Relaxed structures: Zn0.375Cd0.625Se/Zn0.5625Cd0.4375Se0.875Te0.125 on InP(001)

Each layer is strained to the substrate's lattice, and an alloy is one quasirandom cell.

Bulk Zn0.5625Cd0.4375Se0.875Te0.125, strained in its (001) plane (7 Cd, 14 Se, 2 Te and 9 Zn atoms), relaxed in r2SCAN+rVV10:
32
Lattice="8.3226 0 0 0 8.3226 0 0 0 11.8435" pbc="T T T"
Zn 4.018 4.138 0.726
Cd 4.124 0.049 0.805
Zn 0.14 4.065 0.794
Zn 0.054 0.144 0.903
Te 6.223 4.053 2.126
Se 6.335 0.129 2.282
Se 2.095 4.148 2.264
Se 2.003 0.009 2.406
Zn 2.07 2.122 3.69
Zn 2.058 6.19 3.688
Zn 6.255 2.061 3.769
Cd 6.255 6.273 3.77
Se 4.142 2.162 5.039
Se 0.02 2.183 5.077
Se 0.137 6.138 5.212
Se 4.019 6.134 5.182
Cd 0.05 0.043 6.617
Cd 4.108 0.043 6.586
Zn 0.033 4.115 6.595
Zn 4.12 4.086 6.564
Se 6.233 4.117 7.874
Se 2.079 3.997 8.004
Se 6.227 0.025 8.125
Se 2.094 0.137 8.248
Cd 2.136 6.163 9.507
Zn 2.061 2.13 9.642
Cd 6.181 6.149 9.553
Cd 6.274 2.157 9.676
Se 4.032 2.193 11.088
Se 0.139 2.087 11.193
Se 4.137 6.152 11.208
Te 0.019 6.281 11.285

A superlattice of the two layers (24 Cd, 45 Se, 3 Te and 24 Zn atoms), relaxed in r2SCAN:
96
Lattice="8.3226 0 0 0 8.3226 0 0 0 35.7958" pbc="T T T"
Zn 0.038 0.087 0.751
Cd 4.125 0.053 0.804
Cd 0.021 4.112 0.772
Cd 4.147 4.099 0.752
Se 6.371 0.131 2.214
Se 1.95 0.143 2.289
Se 2.09 4.039 2.4
Se 6.239 4.055 2.358
Cd 6.296 6.3 3.742
Zn 6.284 2.05 3.778
Zn 2.043 2.054 3.831
Cd 2.036 6.286 3.767
Se 4.176 1.961 5.113
Se 8.313 2.087 5.242
Se 4.173 6.351 5.284
Se 8.319 6.242 5.416
Zn 0.003 0.04 6.667
Zn 4.173 0.036 6.654
Cd 4.164 4.109 6.675
Zn 8.318 4.127 6.687
Se 2.089 0.023 8.002
Se 6.245 0.022 8.006
Se 1.963 4.165 8.146
Se 6.359 4.167 8.149
Cd 2.035 2.04 9.696
Cd 6.284 2.043 9.689
Cd 2.034 6.309 9.704
Cd 6.285 6.308 9.7
Se 4.164 2.089 11.228
Se 4.164 6.247 11.274
Se 8.315 1.951 11.357
Se 8.316 6.389 11.408
Cd 8.312 4.146 12.81
Cd 4.18 0.032 12.865
Zn 8.298 0.041 12.889
Cd 4.17 4.141 12.871
Se 1.973 0.111 14.324
Se 6.344 0.102 14.397
Se 2.055 4.068 14.436
Se 6.267 4.058 14.47
Zn 2.04 2.051 15.832
Cd 2.018 6.291 15.849
Zn 6.281 2.066 15.904
Cd 6.298 6.256 15.922
Se 4.123 2.118 17.172
Se 0.041 2.037 17.315
Se 4.127 6.182 17.404
Se 0.03 6.286 17.562
Zn 0.109 4.097 18.708
Zn 4.025 4.09 18.66
Cd 4.132 0.064 18.85
Zn 0.032 0.069 18.87
Te 6.219 4.047 20.086
Se 2.079 4.12 20.188
Se 6.347 0.097 20.295
Se 1.978 8.315 20.388
Zn 2.054 2.115 21.66
Zn 6.268 2.057 21.738
Zn 2.056 6.156 21.654
Cd 6.248 6.238 21.772
Se 4.14 2.158 23.007
Se 0.019 2.172 23.072
Se 0.142 6.122 23.201
Se 4.004 6.126 23.168
Zn 4.117 4.078 24.548
Cd 0.047 0.03 24.622
Cd 4.105 0.045 24.574
Zn 0.034 4.105 24.591
Se 6.228 4.107 25.867
Se 2.083 3.989 25.998
Se 6.219 0.014 26.134
Se 2.098 0.13 26.26
Cd 2.143 6.146 27.517
Cd 6.176 6.131 27.564
Zn 2.068 2.134 27.653
Cd 6.267 2.156 27.686
Se 4.031 2.22 29.12
Se 0.141 2.111 29.202
Se 4.137 6.116 29.235
Te 0.021 6.255 29.292
Cd 4.124 0.039 30.626
Zn 0.064 0.143 30.714
Zn 0.142 4.066 30.698
Zn 4.019 4.135 30.663
Se 6.344 0.131 32.074
Te 6.241 4.056 32.069
Se 2.002 0.015 32.217
Se 2.076 4.165 32.214
Zn 6.27 1.995 33.64
Zn 2.058 2.074 33.574
Zn 2.043 6.267 33.6
Cd 6.299 6.338 33.642
Se 4.149 2.054 34.888
Se 0.018 1.993 34.991
Se 4.046 6.256 35.03
Se 0.132 6.359 35.169
